Relaxed crystal structures

BaAl2Se4 (Cccm), relaxed in HSEsol:
{"group": "Cccm", "cell": {"a": 6.167, "b": 11.272, "c": 11.318}, "sites": [["Ba", "4a", 0, 0, 0.25], ["Al", "8l", 0.0008, 0.2576, 0], ["Se", "8k", 0.25, 0.25, 0.1615], ["Se", "8l", 0.2383, 0.9114, 0]]}

CaAl2Se4 (Cccm), relaxed in HSEsol:
{"group": "Cccm", "cell": {"a": 6.181, "b": 10.518, "c": 10.533}, "sites": [["Ca", "4a", 0, 0, 0.25], ["Al", "8l", 0.0014, 0.2619, 0], ["Se", "8k", 0.25, 0.25, 0.1731], ["Se", "8l", 0.2314, 0.9222, 0]]}

MgAl2Se4 (Fd-3m), relaxed in HSEsol:
{"group": "Fd-3m", "origin": 2, "cell": {"a": 10.674}, "sites": [["Mg", "8a", 0.125, 0.125, 0.125], ["Al", "16d", 0.5, 0.5, 0.5], ["Se", "32e", 0.2617, 0.2617, 0.2617]]}

MgAl2Se4 (R3m), relaxed in HSEsol:
{"group": "R3m", "cell": {"a": 3.863, "c": 37.578}, "sites": [["Al", "3a", 0, 0, 0], ["Al", "3a", 0, 0, 0.7677], ["Mg", "3a", 0, 0, 0.2276], ["Se", "3a", 0, 0, 0.7043], ["Se", "3a", 0, 0, 0.1263], ["Se", "3a", 0, 0, 0.3008], ["Se", "3a", 0, 0, 0.8686]]}

BeAl2Se4 (R3m), relaxed in HSEsol:
{"group": "R3m", "cell": {"a": 3.7, "c": 36.921}, "sites": [["Al", "3a", 0, 0, 0], ["Al", "3a", 0, 0, 0.7706], ["Be", "3a", 0, 0, 0.2326], ["Se", "3a", 0, 0, 0.707], ["Se", "3a", 0, 0, 0.1331], ["Se", "3a", 0, 0, 0.2995], ["Se", "3a", 0, 0, 0.8845]]}

CaAl2Se4 (R-3m), relaxed in HSEsol:
{"group": "R-3m", "cell": {"a": 3.936, "c": 40.176}, "sites": [["Ca", "3a", 0, 0, 0], ["Al", "6c", 0, 0, 0.2352], ["Se", "6c", 0, 0, 0.2916], ["Se", "6c", 0, 0, 0.1234]]}

MgAl2Se4 (P3m1), relaxed in HSEsol:
{"group": "P3m1", "cell": {"a": 3.807, "c": 25.827}, "sites": [["Mg", "1a", 0, 0, 0.1877], ["Mg", "1b", "1/3", "2/3", 0.3106], ["Al", "1b", "1/3", "2/3", 0.0447], ["Al", "1a", 0, 0, 0.4546], ["Al", "1b", "1/3", "2/3", 0.6731], ["Al", "1a", 0, 0, 0.822], ["Se", "1a", 0, 0, 0.0035], ["Se", "1b", "1/3", "2/3", 0.1332], ["Se", "1c", "2/3", "1/3", 0.2502], ["Se", "1a", 0, 0, 0.3668], ["Se", "1b", "1/3", "2/3", 0.4966], ["Se", "1a", 0, 0, 0.6319], ["Se", "1b", "1/3", "2/3", 0.7624], ["Se", "1c", "2/3", "1/3", 0.8676]]}

MgAl2Se4 (P3m1), relaxed in HSEsol:
{"group": "P3m1", "cell": {"a": 3.81, "c": 51.59}, "sites": [["Mg", "1a", 0, 0, 0.0921], ["Mg", "1b", "1/3", "2/3", 0.1536], ["Mg", "1a", 0, 0, 0.4063], ["Mg", "1b", "1/3", "2/3", 0.4678], ["Al", "1b", "1/3", "2/3", 0.0205], ["Al", "1a", 0, 0, 0.2256], ["Al", "1b", "1/3", "2/3", 0.3347], ["Al", "1a", 0, 0, 0.5398], ["Al", "1b", "1/3", "2/3", 0.649], ["Al", "1a", 0, 0, 0.7235], ["Al", "1b", "1/3", "2/3", 0.8348], ["Al", "1a", 0, 0, 0.9093], ["Se", "1a", 0, 0, 0], ["Se", "1b", "1/3", "2/3", 0.0649], ["Se", "1c", "2/3", "1/3", 0.1234], ["Se", "1a", 0, 0, 0.1817], ["Se", "1b", "1/3", "2/3", 0.2466], ["Se", "1a", 0, 0, 0.3142], ["Se", "1b", "1/3", "2/3", 0.3791], ["Se", "1c", "2/3", "1/3", 0.4376], ["Se", "1a", 0, 0, 0.4959], ["Se", "1b", "1/3", "2/3", 0.5608], ["Se", "1a", 0, 0, 0.6285], ["Se", "1b", "1/3", "2/3", 0.6938], ["Se", "1c", "2/3", "1/3", 0.7463], ["Se", "1a", 0, 0, 0.8142], ["Se", "1b", "1/3", "2/3", 0.8795], ["Se", "1c", "2/3", "1/3", 0.9321]]}

MgAl2Se4 (P-3m1), relaxed in HSEsol:
{"group": "P-3m1", "cell": {"a": 3.821, "c": 51.546}, "sites": [["Mg", "2d", "1/3", "2/3", 0.9693], ["Mg", "2d", "1/3", "2/3", 0.4693], ["Al", "2d", "1/3", "2/3", 0.1024], ["Al", "2d", "1/3", "2/3", 0.7864], ["Al", "2d", "1/3", "2/3", 0.2882], ["Al", "2d", "1/3", "2/3", 0.6024], ["Se", "1a", 0, 0, 0], ["Se", "2d", "1/3", "2/3", 0.0583], ["Se", "2d", "1/3", "2/3", 0.8769], ["Se", "2c", 0, 0, 0.1911], ["Se", "2d", "1/3", "2/3", 0.2436], ["Se", "2d", "1/3", "2/3", 0.6912], ["Se", "2d", "1/3", "2/3", 0.3769], ["Se", "2d", "1/3", "2/3", 0.5583], ["Se", "1b", 0, 0, 0.5]]}

MgAl2Se4 (P-3m1), relaxed in HSEsol:
{"group": "P-3m1", "cell": {"a": 3.794, "c": 38.845}, "sites": [["Mg", "1a", 0, 0, 0], ["Mg", "2d", "1/3", "2/3", 0.0815], ["Al", "2c", 0, 0, 0.177], ["Al", "2d", "1/3", "2/3", 0.3267], ["Al", "2c", 0, 0, 0.4259], ["Se", "2d", "1/3", "2/3", 0.9594], ["Se", "2c", 0, 0, 0.1184], ["Se", "2d", "1/3", "2/3", 0.2048], ["Se", "2d", "1/3", "2/3", 0.7035], ["Se", "2c", 0, 0, 0.3668], ["Se", "2d", "1/3", "2/3", 0.4537]]}

MgAl2Se4 (P3m1), relaxed in r2SCAN:
{"group": "P3m1", "cell": {"a": 3.824, "c": 38.997}, "sites": [["Mg", "1a", 0, 0, 0.1232], ["Mg", "1b", "1/3", "2/3", 0.2051], ["Mg", "1c", "2/3", "1/3", 0.287], ["Al", "1b", "1/3", "2/3", 0.028], ["Al", "1b", "1/3", "2/3", 0.383], ["Al", "1b", "1/3", "2/3", 0.5301], ["Al", "1a", 0, 0, 0.6296], ["Al", "1b", "1/3", "2/3", 0.779], ["Al", "1a", 0, 0, 0.8785], ["Se", "1a", 0, 0, 0.0007], ["Se", "1b", "1/3", "2/3", 0.0869], ["Se", "1c", "2/3", "1/3", 0.1652], ["Se", "1a", 0, 0, 0.2467], ["Se", "1b", "1/3", "2/3", 0.3248], ["Se", "1c", "2/3", "1/3", 0.4111], ["Se", "1a", 0, 0, 0.5028], ["Se", "1b", "1/3", "2/3", 0.5896], ["Se", "1c", "2/3", "1/3", 0.6602], ["Se", "1a", 0, 0, 0.7517], ["Se", "1b", "1/3", "2/3", 0.8385], ["Se", "1c", "2/3", "1/3", 0.909]]}

MgAl2Se4 (P3m1), relaxed in r2SCAN:
{"group": "P3m1", "cell": {"a": 3.816, "c": 51.821}, "sites": [["Mg", "1a", 0, 0, 0.0921], ["Mg", "1b", "1/3", "2/3", 0.1538], ["Mg", "1c", "2/3", "1/3", 0.2152], ["Mg", "1a", 0, 0, 0.2769], ["Al", "1b", "1/3", "2/3", 0.0204], ["Al", "1c", "2/3", "1/3", 0.3493], ["Al", "1a", 0, 0, 0.4597], ["Al", "1c", "2/3", "1/3", 0.5346], ["Al", "1a", 0, 0, 0.6467], ["Al", "1c", "2/3", "1/3", 0.7216], ["Al", "1a", 0, 0, 0.8339], ["Al", "1c", "2/3", "1/3", 0.9087], ["Se", "1a", 0, 0, -0.0001], ["Se", "1b", "1/3", "2/3", 0.0648], ["Se", "1c", "2/3", "1/3", 0.1239], ["Se", "1a", 0, 0, 0.1853], ["Se", "1b", "1/3", "2/3", 0.2467], ["Se", "1c", "2/3", "1/3", 0.3055], ["Se", "1a", 0, 0, 0.3705], ["Se", "1c", "2/3", "1/3", 0.4392], ["Se", "1a", 0, 0, 0.5045], ["Se", "1b", "1/3", "2/3", 0.5577], ["Se", "1c", "2/3", "1/3", 0.6262], ["Se", "1a", 0, 0, 0.6915], ["Se", "1b", "1/3", "2/3", 0.7447], ["Se", "1c", "2/3", "1/3", 0.8133], ["Se", "1a", 0, 0, 0.8787], ["Se", "1b", "1/3", "2/3", 0.9318]]}

MgAl2Se4 (P3m1), relaxed in HSE06:
{"group": "P3m1", "cell": {"a": 3.811, "c": 53.071}, "sites": [["Mg", "1a", 0, 0, 0.0921], ["Mg", "1b", "1/3", "2/3", 0.1522], ["Mg", "1c", "2/3", "1/3", 0.2122], ["Mg", "1a", 0, 0, 0.2724], ["Al", "1b", "1/3", "2/3", 0.0221], ["Al", "1c", "2/3", "1/3", 0.343], ["Al", "1a", 0, 0, 0.4571], ["Al", "1c", "2/3", "1/3", 0.53], ["Al", "1a", 0, 0, 0.6455], ["Al", "1c", "2/3", "1/3", 0.7183], ["Al", "1a", 0, 0, 0.8339], ["Al", "1c", "2/3", "1/3", 0.9068], ["Se", "1a", 0, 0, 0.0019], ["Se", "1b", "1/3", "2/3", 0.0654], ["Se", "1c", "2/3", "1/3", 0.123], ["Se", "1a", 0, 0, 0.1829], ["Se", "1b", "1/3", "2/3", 0.2428], ["Se", "1c", "2/3", "1/3", 0.3002], ["Se", "1a", 0, 0, 0.3637], ["Se", "1c", "2/3", "1/3", 0.4369], ["Se", "1a", 0, 0, 0.5008], ["Se", "1b", "1/3", "2/3", 0.5524], ["Se", "1c", "2/3", "1/3", 0.6253], ["Se", "1a", 0, 0, 0.6892], ["Se", "1b", "1/3", "2/3", 0.7408], ["Se", "1c", "2/3", "1/3", 0.8137], ["Se", "1a", 0, 0, 0.8776], ["Se", "1b", "1/3", "2/3", 0.9293]]}
